Relaxed structures: Pm-3m MgPd(110) on Fm-3m Cu(110)

2 cells of MgPd(110) on 3 of Cu(110), with [1-10] along [1-1-2]; the film is strained by −1.6% and −1.6% in the plane and +1.4% along its normal. The learned potential PET-MAD placed the film on the substrate, for up to three pairs of terminations. DFT then relaxed up to 6 Å on each side of the interface, with the rest of the substrate held and the rest of the film rigid, and the same atoms of each slab alone.

The interface (30 Cu, 12 Mg and 12 Pd atoms), relaxed in r2SCAN+rVV10:
54
Lattice="2.5239 3.5694 0 -5.0479 3.5694 0 0 0 38.4" pbc="T T F"
Cu -1.258 1.783 7.019
Cu -3.782 5.352 7.019
Cu -1.258 5.352 7.019
Cu -5.044 3.568 8.154
Cu -2.52 3.568 8.154
Cu 0.004 3.568 8.154
Cu -1.257 1.785 9.451
Cu -3.781 5.354 9.451
Cu -1.257 5.354 9.451
Cu -5.046 3.569 10.686
Cu -2.523 3.569 10.686
Cu 0.001 3.569 10.686
Cu -1.262 1.785 11.925
Cu 1.262 1.785 11.925
Cu -1.262 5.354 11.925
Cu -0.001 0.002 13.179
Cu -2.527 3.569 13.177
Cu -0.002 3.567 13.178
Cu -1.267 1.784 14.432
Cu 1.258 1.784 14.436
Cu -1.268 5.352 14.437
Cu -2.534 3.566 15.667
Cu -0.003 3.576 15.673
Cu 2.512 3.561 15.674
Cu -1.245 1.8 16.96
Cu 1.225 1.766 16.97
Cu -1.278 5.349 16.961
Cu -2.539 3.555 18.118
Cu 0.008 3.634 18.135
Cu -2.555 7.078 18.135
Pd -1.293 5.274 19.858
Mg -1.275 2.486 20.116
Mg -3.789 4.405 20.206
Pd 1.251 3.441 20.355
Pd -2.53 3.447 22.416
Mg -0.054 4.367 22.39
Mg -2.501 6.113 22.417
Pd -0.021 1.674 22.451
Mg -1.279 2.562 24.672
Pd 1.247 3.454 24.675
Mg -3.796 4.344 24.669
Pd -1.274 5.236 24.673
Pd -0.013 1.669 26.923
Pd -2.537 3.453 26.923
Mg -0.013 4.346 26.923
Mg -2.537 6.13 26.923
Mg -1.275 2.563 29.132
Mg -3.799 4.348 29.132
Pd 1.25 3.456 29.167
Pd -1.273 5.241 29.167
Pd -0.012 1.675 31.254
Pd -2.536 3.46 31.254
Mg -0.012 4.354 31.504
Mg -2.536 6.138 31.504

The strained slab of Pm-3m MgPd(110) alone (12 Mg and 12 Pd atoms), relaxed in r2SCAN+rVV10:
24
Lattice="2.5239 3.5694 0 -5.0479 3.5694 0 0 0 25.6" pbc="T T F"
Mg -1.274 2.555 6.998
Mg -3.798 4.34 6.998
Pd 1.25 3.448 7.35
Pd -1.274 5.232 7.35
Pd -0.013 1.661 9.382
Pd -2.537 3.446 9.382
Mg -0.013 4.338 9.467
Mg -2.537 6.123 9.467
Mg -1.276 2.552 11.652
Pd 1.248 3.444 11.699
Mg -3.8 4.336 11.652
Pd -1.276 5.228 11.699
Pd -0.015 1.657 13.917
Pd -2.539 3.442 13.917
Mg -0.015 4.334 13.917
Mg -2.539 6.119 13.917
Mg -1.277 2.551 16.126
Mg -3.801 4.336 16.126
Pd 1.248 3.444 16.161
Pd -1.276 5.229 16.161
Pd -0.014 1.663 18.248
Pd -2.538 3.448 18.248
Mg -0.015 4.342 18.498
Mg -2.539 6.127 18.498
